Relaxed structures: amorphous SiO2/HfO2 with an oxide layer of 75% Ta and 25% Te

Each slab has the added oxide between SiO2 below and HfO2 above. Learned potentials melted, quenched and relaxed it. DFT then relaxed only its middle, for up to 12 steps.

A slab (Hf24O115Si24Ta6Te2), relaxed in r2SCAN:
171
Lattice="10.5 0 0 0 10.5 0 0 0 30" pbc="T T F"
O 3.003 5.303 5.323
O 2.218 7.992 5.357
O 0.328 6.162 5.556
O 0.389 10.054 5.593
O 3.007 0.001 5.886
O 3.948 2.685 5.877
Si 1.937 6.441 5.861
O 8.006 0.011 6.014
O 5.602 4.932 6.103
O 9.13 8.247 6.082
Si 1.809 9.397 6.119
Si 4.059 4.326 6.169
O 8.254 5.712 6.321
Si 9.542 6.713 6.434
Si 9.46 9.825 6.377
Si 3.913 1.186 6.596
O 5.473 0.71 6.752
Si 6.841 5.403 7.101
Si 6.946 0.243 7.258
O 2.064 6.485 7.486
O 3.537 4.511 7.65
O 1.465 8.93 7.681
O 6.519 6.773 7.924
O 9.767 10.467 7.867
O 3.166 1.264 8.041
O 10.076 6.903 7.961
O 6.835 9.361 8.128
O 7.665 1.368 8.209
O 7.048 4.171 8.156
Si 1.074 7.456 8.322
Si 9.141 1.09 8.883
Si 6.793 7.977 8.983
O 10.055 2.446 9.119
Si 3.433 4.217 9.199
Si 3.39 0.501 9.444
O 3.53 9.386 9.357
O 2.115 3.345 9.52
O 4.833 3.515 9.559
Si 6.401 3.911 9.641
O 4.892 1.013 9.825
O 1.123 7.261 9.923
O 8.128 7.832 9.898
O 3.444 5.573 10.048
Si 0.593 3.253 10.088
O 5.585 8.052 10.055
O 9.35 0.347 10.327
O 0.088 4.772 10.278
O 2.135 0.712 10.461
O 6.979 2.615 10.452
O 6.565 5.204 10.578
Si 4.27 8.742 10.656
Si 5.976 1.421 10.939
Si 0.562 6.151 11.004
O 6.95 0.148 11.233
O 0.657 2.492 11.536
Si 8.399 7.632 11.495
O 3.437 7.687 11.506
Si 3.364 6.099 11.572
O 9.734 6.735 11.711
O 4.376 9.922 11.744
Si 1.492 1.142 11.903
O 1.814 5.793 12.022
Te 8.666 0.365 12.081
Si 6.362 5.611 12.161
O 7.059 7.09 12.212
O 5.241 1.767 12.345
O 8.776 9.032 12.26
O 4.681 5.574 12.435
O 0.453 0.19 12.754
Si 4.217 0.591 12.836
O 2.759 1.299 12.892
O 7.237 4.673 13.099
O 4.56 10.359 14.195
O 2.14 9.203 14.713
O 6.059 6.208 14.908
O 9.861 8.694 14.862
Ta 0.399 10.194 14.859
O 9.318 0.725 15.1
O 8.902 3.52 15.081
O 5.822 3.649 15.149
Ta 7.664 4.965 15.052
O 2.857 4.098 15.19
Ta 4.554 5.218 15.393
O 8.795 6.376 15.488
O 3.548 6.921 15.519
Si 4.588 0.292 15.731
O 1.078 1.577 15.701
O 6.108 0.82 15.93
O 3.686 1.598 16.062
Ta 2.515 8.24 16.296
Hf 9.598 2.224 16.396
Ta 2.283 2.878 16.461
O 1.085 6.98 16.574
Hf 9.787 7.676 16.649
O 4.084 9.592 16.696
O 0.792 9.59 16.754
Te 6.048 2.463 16.926
O 7.334 4.742 16.939
O 0.548 3.665 17.135
O 4.564 4.958 17.161
O 7.833 2.146 17.332
O 2.91 3.15 18.265
O 10.027 1.163 18.36
O 9.453 6.2 18.435
O 2.603 8.449 18.375
O 9.507 8.721 18.414
O 5.39 1.082 18.506
O 2.426 0.56 18.719
Hf 7.637 5.051 18.843
O 5.898 8.849 18.763
Hf 0.66 10.005 18.803
Hf 0.519 4.787 18.94
O 2.385 5.696 18.889
O 5.897 6.238 18.942
Hf 4.205 9.878 18.906
Hf 4.267 4.747 19.18
O 6.227 3.67 19.314
O 9.118 3.781 19.364
Hf 2.484 2.013 20.15
Hf 9.543 2.002 20.157
O 0.889 3.254 20.165
Hf 2.411 7.301 20.192
Hf 9.391 7.549 20.183
Ta 6.012 7.669 20.219
Hf 5.823 1.959 20.257
O 0.745 8.572 20.298
O 4.079 3.229 20.509
O 4.149 8.51 20.477
O 7.703 1.229 20.606
O 0.546 6.061 20.624
O 7.779 6.073 20.645
O 7.667 8.539 20.578
O 0.65 0.737 20.657
O 4.183 0.667 20.683
O 4.124 6.04 20.723
O 2.42 1.967 22.341
O 5.917 1.968 22.338
O 9.418 1.97 22.338
O 2.42 7.215 22.325
O 5.923 7.219 22.324
O 9.427 7.216 22.322
O 2.423 4.686 22.524
O 5.921 4.689 22.517
O 9.422 4.688 22.522
O 2.421 9.94 22.529
O 5.92 9.942 22.533
O 9.423 9.942 22.526
Hf 0.672 0.556 22.82
Hf 4.171 0.557 22.825
Hf 7.672 0.557 22.822
Hf 0.673 5.803 22.805
Hf 4.172 5.805 22.803
Hf 7.672 5.806 22.803
Hf 2.422 3.221 23.923
Hf 5.921 3.224 23.918
Hf 9.42 3.222 23.92
Hf 2.421 8.464 23.913
Hf 5.922 8.466 23.914
Hf 9.423 8.465 23.91
O 0.667 1.923 24.295
O 4.173 1.926 24.298
O 7.669 1.928 24.294
O 0.672 4.365 24.338
O 4.173 4.37 24.339
O 7.669 4.372 24.337
O 0.671 7.167 24.281
O 4.175 7.172 24.276
O 7.674 7.173 24.276
O 0.671 9.609 24.342
O 4.168 9.613 24.348
O 7.675 9.614 24.343

A slab (Hf24O115Si24Ta6Te2), relaxed in r2SCAN:
171
Lattice="10.5 0 0 0 10.5 0 0 0 30" pbc="T T F"
O 7.656 1.917 5.535
O 2.867 2.865 5.5
O 5.545 3.432 5.466
O 0.218 3.483 5.462
O 0.972 0.906 5.598
O 0.403 8.743 5.655
O 8.999 10.304 5.655
O 10.279 6.094 5.772
O 8.203 4.44 5.871
Si 1.363 2.436 5.989
Si 7.058 3.302 6.083
Si 9.795 4.607 6.222
O 2.228 7.192 6.185
Si 0.024 10.211 6.176
Si 4.264 2.882 6.346
Si 7.805 0.562 6.4
Si 0.621 7.326 6.395
O 6.435 10.212 6.396
O 4.045 9.175 6.645
O 4.459 1.349 6.875
Si 3.308 7.849 7.194
Si 5.028 10.358 7.178
O 4.31 6.599 7.484
O 1.403 2.57 7.61
O 4.238 3.925 7.603
O 6.815 3.069 7.654
O 10.083 4.404 7.834
O 0.079 10.281 7.814
O 8.265 0.832 7.945
O 2.075 5.135 8.015
O 0.199 7.421 7.98
Si 3.682 5.298 8.237
Si 1.043 3.939 8.41
O 2.537 8.238 8.582
O 5.268 10.115 8.757
Si 9.358 0.05 8.866
O 6.255 5.189 8.868
O 7.85 7.09 9.038
Si 7.006 3.768 9.118
Si 9.462 7.49 9.093
Si 4.203 8.948 9.401
O 5.282 7.752 9.478
O 9.213 9.054 9.494
Si 6.428 6.612 9.652
O 8.44 4.126 9.825
O 3.839 5.317 9.886
O 0.643 3.92 9.981
O 9.712 1.001 10.126
O 9.996 6.361 10.113
O 6.342 2.714 10.161
Si 9.805 4.782 10.439
O 3.581 9.473 10.769
O 6.021 6.149 11.196
O 6.392 10.396 11.175
Si 4.407 5.754 11.364
Si 9.763 0.95 11.748
Ta 6.581 1.544 11.65
O 3.551 7.068 11.827
O 9.764 4.756 12.047
Si 3.264 8.627 12.115
O 8.377 1.619 12.298
O 0.502 1.788 12.34
O 9.826 9.903 12.264
O 4.234 4.627 12.52
O 1.773 8.983 12.564
O 5.207 2.054 12.844
O 10.34 7.265 12.753
Si 0.252 8.785 13.005
O 4.207 9.246 13.279
Ta 10.379 5.54 13.675
Si 0.927 2.389 13.801
O 2.509 2.722 13.788
Ta 4.357 3.294 13.965
O 0.106 3.72 14.186
O 1.634 5.898 14.397
Te 5.379 8.415 14.496
O 0.013 9.074 14.614
O 6.249 10.363 14.572
O 4.085 6.93 14.672
O 5.913 4.09 14.765
O 8.916 5.99 14.756
O 0.436 1.286 14.908
Te 9.012 10.104 15.188
Si 2.914 6.093 15.41
O 8.035 8.466 15.434
O 4.555 1.931 15.456
O 3.664 4.626 15.826
Si 8.312 6.917 15.947
O 4.711 9.167 16.112
Ta 5.487 0.489 16.207
O 6.883 6.355 16.5
O 1.581 3.198 16.613
Hf 5.945 4.558 16.656
O 2.438 6.788 16.761
O 2.24 0.095 16.948
Hf 0.835 1.442 16.862
O 9.712 10.405 16.915
O 7.169 0.577 17.056
O 7.753 3.684 17.076
O 9.302 6.995 17.172
Hf 3.065 3.662 17.792
O 5.112 3.074 17.934
O 4.601 0.605 18.066
O 4.579 5.56 18.24
O 9.913 1.962 18.44
O 1.579 8.719 18.543
O 9.771 5.035 18.684
Hf 2.817 6.997 18.683
O 4.053 8.683 18.708
Ta 2.842 10.281 18.704
Hf 8.389 0.199 18.759
O 2.265 1.872 18.754
Ta 8.552 3.52 18.752
O 2.118 5.029 18.826
Hf 8.434 6.758 18.948
O 9.027 8.78 18.994
O 7.381 2.106 19.44
O 7.301 4.891 19.422
Hf 5.396 1.724 19.667
O 6.607 7.272 19.668
O 6.672 10.243 19.7
Hf 5.425 5.356 20.061
Hf 0.266 8.749 20.115
Hf 0.616 5.118 20.248
Hf 5.417 8.79 20.165
O 1.547 10.466 20.223
Hf 0.641 1.863 20.267
O 1.458 7.003 20.269
O 4.192 0.108 20.513
O 9.552 0.19 20.529
O 4.627 3.499 20.475
O 9.535 3.425 20.602
O 4.198 6.931 20.59
O 9.503 6.9 20.616
O 1.591 3.474 20.767
O 0.173 1.756 22.25
O 5.422 1.755 22.248
O 0.174 8.755 22.25
O 0.175 5.256 22.251
O 5.425 5.257 22.25
O 5.425 8.755 22.251
O 2.896 1.754 22.445
O 8.146 1.753 22.444
O 2.895 5.252 22.445
O 8.147 5.252 22.446
O 2.896 8.751 22.446
O 8.146 8.753 22.445
Hf 4.009 0.003 22.733
Hf 9.26 0.003 22.732
Hf 4.01 3.502 22.733
Hf 9.261 3.502 22.734
Hf 4.011 7.002 22.735
Hf 9.26 7.004 22.734
Hf 1.424 1.751 23.834
Hf 6.673 1.751 23.834
Hf 1.424 5.251 23.836
Hf 6.674 5.251 23.835
Hf 1.424 8.75 23.835
Hf 6.674 8.751 23.834
O 0.128 0.005 24.207
O 5.377 0.006 24.206
O 0.128 3.505 24.208
O 5.378 3.505 24.205
O 0.127 7.006 24.21
O 5.377 7.005 24.209
O 2.569 0.001 24.256
O 7.819 0.001 24.256
O 2.57 3.501 24.259
O 7.82 3.501 24.258
O 2.569 6.999 24.258
O 7.819 7 24.257

A slab (Hf24O115Si24Ta6Te2), relaxed in r2SCAN:
171
Lattice="10.5 0 0 0 10.5 0 0 0 30" pbc="T T F"
O 1.528 5.65 5.355
O 10.086 7.745 5.454
O 7.409 8.107 5.543
O 4.692 8.739 5.496
O 2.846 0.21 5.604
O 0.362 1.265 5.63
O 2.357 2.89 5.556
O 3.949 4.829 5.98
Si 0.961 7.053 6.036
O 2.122 8.178 5.975
O 8.904 10.155 6.024
Si 1.901 1.433 6.118
Si 2.369 4.428 6.11
Si 8.849 8.543 6.175
Si 3.306 9.261 6.202
O 8.444 2.309 6.255
O 6.804 4.389 6.268
Si 5.981 8.136 6.306
Si 9.491 1.085 6.476
Si 5.364 5.053 6.75
O 5.612 6.641 6.789
Si 8.04 3.655 7.079
O 9.398 4.539 7.331
O 1.598 4.3 7.565
O 0.579 6.617 7.554
O 6.166 9.104 7.614
O 8.875 8.168 7.75
O 1.927 1.31 7.751
O 3.611 9.394 7.802
O 9.86 1.13 8.063
Si 0.256 5.11 8.069
O 5.057 4.369 8.18
O 7.438 3.297 8.556
Si 4.966 9.235 8.693
Si 0.757 1.27 8.867
Si 6.113 3.893 9.319
Si 9.103 8.199 9.337
O 0.161 5.222 9.649
O 4.943 7.882 9.665
O 1.187 0.019 9.795
O 0.163 8.165 9.765
O 5.016 10.444 9.764
O 0.605 2.52 9.857
O 8.307 6.94 9.905
O 8.533 9.528 10.1
O 5.4 2.709 10.16
O 6.307 5.133 10.332
O 2.618 8.354 10.55
Si 1.198 9.101 10.556
O 2.873 2.871 11.024
Si 4.047 7.851 11.035
Si 10.238 5.076 11.181
Si 1.305 2.707 11.311
Si 4.409 2.72 11.427
O 8.735 4.553 11.381
Si 5.277 10.496 11.366
Hf 7.545 6.089 11.468
O 6.827 0.177 11.658
Si 8.117 9.718 11.652
O 0.786 4.104 11.914
O 3.937 6.467 11.867
O 10.241 6.532 11.978
O 4.804 9.013 12.006
O 4.525 1.228 12.085
O 0.936 9.377 12.132
O 0.915 1.51 12.29
O 7.658 8.254 12.292
O 4.829 3.933 12.41
O 9.194 0.017 12.538
Si 0.273 0.152 12.895
Si 4.637 5.454 12.972
O 6.114 6.183 13.136
Si 10.449 6.432 13.603
O 1.493 6.095 13.92
Hf 6.3 8.331 13.933
O 9.318 5.394 14.091
O 3.878 5.156 14.381
O 6.579 10.175 14.425
O 0.546 0.184 14.459
O 10.247 7.8 14.527
O 1.048 3.494 14.84
O 4.543 8.081 14.835
O 7.91 3.049 15.027
Te 6.091 2.897 15.412
Ta 2.166 4.869 15.357
Hf 9.631 3.999 15.597
O 7.427 8.054 15.566
O 0.495 5.57 16.224
Ta 0.578 7.543 16.201
O 9.162 0.007 16.347
Hf 7.191 10.166 16.307
Te 0.459 0.5 16.415
O 2.537 6.903 16.433
O 6.252 1.403 16.474
O 1.327 9.29 16.533
Ta 4.319 7.669 16.658
O 5.636 6.439 16.847
O 8.532 5.055 16.914
O 5.827 3.905 16.954
O 2.613 4.022 17.017
O 5.448 9.283 17.052
Hf 7.706 6.84 17.154
O 9.643 7.596 17.335
O 9.893 2.994 17.366
O 0.284 0.234 18.509
O 7.082 0.114 18.638
O 4.072 8.06 18.633
O 7.096 8.059 18.681
O 4.044 0.138 18.808
Hf 9.009 4.041 18.822
O 3.828 5.495 18.823
Hf 5.595 4.343 18.895
O 7.368 5.553 18.889
Hf 2.281 4.122 18.977
O 0.384 5.156 18.955
Ta 5.519 9.434 19.106
O 7.109 3.026 19.41
O 4.153 3.052 19.529
O 1.738 2.321 19.782
O 9.454 2.345 19.988
Ta 0.315 0.928 20.17
Hf 7.575 1.24 20.214
O 1.791 7.593 20.167
Hf 3.593 1.276 20.279
Hf 3.735 6.832 20.297
O 9.297 7.62 20.301
Ta 0.276 6.51 20.384
Hf 7.324 6.89 20.383
O 5.531 8.104 20.629
O 5.641 0.302 20.734
O 5.603 5.455 20.735
O 9.149 0.009 20.795
O 2.002 0.055 20.822
O 2.163 5.202 20.81
O 9.124 5.153 20.798
O 0.345 1.216 22.419
O 3.846 1.215 22.421
O 7.349 1.218 22.42
O 0.348 6.465 22.418
O 3.847 6.465 22.416
O 7.347 6.467 22.418
O 0.351 3.939 22.614
O 3.849 3.938 22.615
O 7.349 3.94 22.614
O 0.353 9.19 22.616
O 3.849 9.189 22.616
O 7.349 9.191 22.615
Hf 2.1 5.053 22.902
Hf 5.599 5.054 22.902
Hf 9.1 5.054 22.901
Hf 2.102 10.304 22.906
Hf 5.599 10.304 22.905
Hf 9.101 10.304 22.903
Hf 0.35 2.467 24.003
Hf 3.85 2.468 24.005
Hf 7.35 2.468 24.003
Hf 0.351 7.717 24.003
Hf 3.849 7.716 24.003
Hf 7.348 7.718 24.002
O 2.097 1.176 24.375
O 5.599 1.175 24.375
O 9.1 1.172 24.375
O 2.1 3.617 24.432
O 5.6 3.616 24.429
O 9.1 3.613 24.426
O 2.102 6.425 24.372
O 5.598 6.424 24.373
O 9.098 6.422 24.373
O 2.1 8.866 24.434
O 5.599 8.865 24.431
O 9.1 8.862 24.426

A slab (Hf24O115Si24Ta6Te2), relaxed in r2SCAN:
171
Lattice="10.5 0 0 0 10.5 0 0 0 30" pbc="T T F"
O 2.196 9.582 5.272
O 3.457 1.497 5.412
O 4.907 9.695 5.431
O 2.229 6.995 5.557
O 3.56 4.339 5.654
O 10.252 8.343 5.788
Si 3.481 10.419 5.843
Si 1.383 8.343 5.991
O 7.583 8.795 6.042
Si 3.714 2.834 6.341
Si 2.72 5.62 6.321
Si 6.082 9.27 6.507
O 9.355 0.16 6.627
O 10.402 2.577 6.552
O 1.267 4.969 6.642
Si 9.071 9.065 6.698
O 5.261 2.635 6.862
O 6.335 0.138 7.323
Si 0.986 3.529 7.316
Si 9.438 1.567 7.408
O 2.467 2.821 7.438
O 5.471 8.047 7.371
O 3.37 10.364 7.483
O 7.912 2.169 7.561
O 3.667 6.087 7.567
O 1.453 8.596 7.597
Si 6.341 1.71 7.678
O 9.073 8.654 8.287
Si 4.519 7.212 8.38
Si 2.511 9.425 8.501
O 0.241 3.894 8.689
O 10.253 1.353 8.802
O 9.43 6.233 9.028
O 3.45 8.221 9.091
O 5.743 1.659 9.228
O 5.437 6.422 9.432
Si 9.519 7.783 9.594
O 1.778 10.352 9.578
Si 9.994 4.862 9.682
Si 0.542 0.774 10.076
O 0.489 7.871 10.359
O 8.737 4.2 10.482
Si 5.764 0.946 10.7
O 0.672 5.131 10.73
O 8.443 8.378 10.694
O 7.265 0.327 10.778
O 9.918 10.437 10.844
Si 5.621 6.272 11.029
O 1.182 1.851 11.12
O 4.734 10.222 11.123
Si 8.475 9.893 11.304
O 7.191 6.161 11.432
O 4.997 4.835 11.5
O 5.424 2.159 11.748
O 4.939 7.576 11.66
Si 8.147 4.916 11.829
Si 1.16 7.98 11.874
O 2.573 8.775 11.861
Si 4.194 8.962 12.059
Si 0.535 5.235 12.319
Si 5.605 3.62 12.402
O 9.603 2.003 12.594
Si 0.71 2.29 12.618
O 7.205 3.873 12.629
O 1.418 6.542 12.643
O 9.439 5.438 12.682
O 10.498 8.639 12.776
O 8.341 10.006 12.932
O 1.061 3.848 12.951
O 4.544 9.154 13.634
O 1.383 1.447 13.828
O 4.807 3.704 13.838
Ta 8.628 1.37 14.124
O 6.817 1.655 14.314
Ta 9.367 8.737 14.323
O 4.572 6.524 14.527
O 8.046 7.514 14.834
O 9.432 2.686 15.103
O 9.124 10.414 15.236
O 3.567 1.615 15.316
Si 1.963 1.612 15.363
Te 4.69 4.862 15.367
O 0.28 8.297 15.372
Ta 4.73 8.363 15.437
Hf 5.439 1.199 15.682
O 6.502 4.816 15.69
O 1.488 3.081 15.988
O 5.809 9.82 15.963
O 3.15 8.798 16.114
O 1.386 0.446 16.298
O 9.173 4.927 16.335
Hf 7.718 6.314 16.476
Ta 10.261 3.499 16.716
O 5.777 7.285 16.852
Hf 1.133 9.101 17.014
O 5.894 2.054 17.292
O 9.3 7.285 17.301
O 9.553 1.989 17.48
O 1.82 7.185 17.545
O 7.464 6.134 18.615
O 10.081 9.257 18.57
O 0.09 4.057 18.722
O 4.005 6.086 18.875
O 1.969 9.441 18.873
O 3.974 0.911 18.95
O 4.163 8.541 18.986
O 7.389 8.624 19.032
O 3.971 3.333 19.1
O 7.411 3.485 19.069
Hf 5.738 7.297 19.062
Ta 9.115 7.599 19.094
Ta 2.491 7.374 19.224
Hf 5.815 2.095 19.298
O 7.655 0.986 19.443
Te 2.437 2.054 19.408
Hf 9.148 2.32 19.369
O 0.476 7.075 19.703
O 10.373 1.075 20.213
Hf 0.586 9.789 20.398
Hf 4.028 4.782 20.514
Hf 7.438 4.833 20.509
Hf 0.352 5.098 20.521
Hf 3.95 9.939 20.459
O 2.286 5.866 20.612
O 5.76 5.956 20.637
O 9.033 6.11 20.574
Hf 7.308 9.901 20.588
O 5.626 0.607 20.747
O 2.327 0.722 20.83
O 2.192 3.381 20.899
O 9.198 8.87 20.938
O 5.727 3.416 21
O 9.253 3.591 21.013
O 2.345 8.555 21.038
O 5.721 8.594 20.962
O 0.485 9.83 22.633
O 3.982 9.829 22.632
O 7.484 9.829 22.634
O 0.485 4.582 22.651
O 3.984 4.58 22.652
O 7.487 4.582 22.651
O 0.487 2.059 22.842
O 3.989 2.056 22.841
O 7.488 2.058 22.843
O 0.485 7.303 22.834
O 3.987 7.304 22.835
O 7.486 7.303 22.834
Hf 2.238 3.173 23.137
Hf 5.738 3.172 23.138
Hf 9.237 3.174 23.137
Hf 2.236 8.421 23.117
Hf 5.737 8.421 23.117
Hf 9.237 8.419 23.117
Hf 0.487 0.584 24.22
Hf 3.987 0.582 24.22
Hf 7.488 0.584 24.222
Hf 0.486 5.84 24.23
Hf 3.986 5.841 24.231
Hf 7.486 5.84 24.232
O 2.234 4.548 24.606
O 5.736 4.549 24.606
O 9.235 4.548 24.606
O 2.238 9.795 24.585
O 5.735 9.795 24.584
O 9.239 9.793 24.585
O 2.238 1.734 24.657
O 5.739 1.733 24.659
O 9.238 1.732 24.659
O 2.235 6.99 24.651
O 5.736 6.99 24.652
O 9.236 6.989 24.652

A slab (Hf24O115Si24Ta6Te2), relaxed in r2SCAN:
171
Lattice="10.5 0 0 0 10.5 0 0 0 30" pbc="T T F"
O 2.8 1.732 5.227
O 3.78 4.45 5.32
O 2.109 9.531 5.46
O 5.702 6.305 5.575
O 2.849 6.98 5.652
Si 3.501 2.99 6.009
Si 4.111 5.93 5.971
O 8.087 7.658 6.045
Si 2.239 0.499 6.158
Si 1.842 8.138 6.301
O 8.111 5.045 6.448
Si 7.133 6.383 6.447
O 0.204 7.961 6.357
O 4.866 2.257 6.499
O 0.777 1.049 6.584
O 9.102 10.183 6.563
Si 9.228 8.556 6.815
O 8.94 2.442 6.872
Si 9.775 1.052 7.172
O 2.535 3.349 7.274
O 3.264 0.193 7.439
Si 8.142 3.76 7.473
O 4.159 5.885 7.595
O 6.579 3.515 7.751
O 2.259 8.384 7.87
Si 5.511 2.351 7.974
O 6.653 6.576 7.989
O 4.837 8.443 8.003
Si 3.508 9.333 8.333
Si 5.133 6.892 8.438
O 8.918 8.432 8.405
O 6.283 1.079 8.619
O 9.939 0.973 8.792
Si 2.794 3.078 8.843
O 4.367 2.756 9.042
O 8.663 4.085 8.984
O 1.801 1.924 9.311
O 6.758 9.064 9.54
O 4.344 10.25 9.477
Si 5.877 10.404 9.64
Si 8.249 8.581 9.836
Si 0.418 1.454 9.971
O 2.52 4.279 9.957
O 5.013 6.693 10.033
O 2.507 9.06 10.06
Si 8.77 3.488 10.473
O 8.3 7.108 10.482
O 10.108 2.635 10.731
O 7.419 2.724 10.951
O 8.845 9.613 10.972
O 0.843 0.393 11.085
O 6.176 0.38 11.144
Si 2.227 10.025 11.255
O 8.93 4.728 11.489
Si 2.673 4.51 11.55
Si 5.129 6.415 11.602
Si 8.187 6.137 11.73
O 3.368 0.565 11.872
Si 6.737 1.636 11.925
O 1.313 5.385 12.006
O 3.977 5.359 11.971
O 6.615 5.865 12.031
O 2.858 3.1 12.375
Si 8.431 9.902 12.516
O 4.931 7.721 12.568
O 1.812 9.201 12.647
Si 3.818 1.832 12.726
O 5.409 2.239 12.668
O 7.911 0.931 12.843
O 7.29 8.823 12.921
O 9.138 6.667 12.961
Te 0.214 5.612 13.546
O 9.676 9.58 13.502
Si 5.972 8.303 13.656
Ta 0.871 9.203 14.212
O 0.722 7.269 14.321
O 3.623 1.435 14.356
O 5.333 9.617 14.414
O 2.055 5.042 14.559
O 0.853 0.746 14.665
O 6.385 7.165 14.759
O 2.69 9.284 15.185
Te 4.043 10.479 15.497
O 6.824 4.412 15.933
Ta 2.163 4.404 16.223
O 0.173 9.406 16.239
O 0.771 3.096 16.317
Ta 7.149 6.367 16.339
Ta 0.493 1.183 16.398
O 3.939 3.87 16.473
O 8.072 8.163 16.613
O 9.314 0.718 17.333
O 2.023 0.826 17.329
Ta 5.68 3.792 17.262
O 1.889 5.834 17.33
O 5.765 1.982 17.441
O 8.596 5.746 17.405
O 5.668 6.191 17.406
Ta 9.347 9.123 17.546
O 10.204 7.781 18.645
O 6.533 4.295 18.951
O 8.018 9.694 18.973
O 0.315 2.213 19.134
O 3.694 2.223 19.162
O 3.811 4.859 19.171
O 3.832 7.401 19.164
O 0.299 10.15 19.192
O 3.801 10.202 19.191
Hf 2.189 6.113 19.336
Hf 9.074 6.188 19.323
Hf 5.368 1.101 19.418
O 0.336 5.117 19.358
O 7.25 7.124 19.359
Hf 2.046 0.975 19.464
O 7.309 1.787 19.462
Hf 9.14 1.01 19.555
Hf 5.451 6.227 19.576
O 1.874 7.689 20.624
Hf 3.777 8.823 20.646
Hf 0.297 3.587 20.696
Hf 7.341 8.712 20.715
Hf 0.234 8.832 20.724
Hf 7.236 3.415 20.756
Hf 3.728 3.56 20.75
O 1.996 2.43 20.983
O 5.423 2.39 20.993
O 9.106 2.462 21.023
O 8.786 4.922 20.954
O 9.128 7.626 20.958
O 5.501 7.71 21.018
O 5.696 10.197 20.965
O 2.12 4.983 21.141
O 2.044 10.201 21.142
O 5.54 4.949 21.198
O 9.048 10.233 21.201
O 0.284 3.828 22.82
O 3.785 3.827 22.817
O 7.285 3.826 22.819
O 0.284 9.077 22.817
O 3.785 9.075 22.817
O 7.285 9.076 22.818
O 0.285 1.104 23.014
O 3.785 1.103 23.013
O 7.286 1.104 23.015
O 0.286 6.355 23.011
O 3.785 6.354 23.015
O 7.287 6.353 23.014
Hf 2.034 5.241 23.302
Hf 5.535 5.241 23.302
Hf 9.036 5.24 23.302
Hf 2.034 10.491 23.299
Hf 5.535 10.49 23.302
Hf 9.034 10.492 23.302
Hf 0.286 2.577 24.403
Hf 3.785 2.577 24.401
Hf 7.285 2.578 24.403
Hf 0.286 7.826 24.4
Hf 3.786 7.827 24.402
Hf 7.287 7.826 24.402
O 2.034 1.43 24.825
O 5.535 1.431 24.826
O 9.036 1.432 24.827
O 2.038 3.871 24.774
O 5.531 3.871 24.775
O 9.032 3.873 24.777
O 2.034 6.681 24.827
O 5.536 6.681 24.827
O 9.038 6.68 24.827
O 2.033 9.121 24.773
O 5.535 9.121 24.775
O 9.034 9.121 24.775
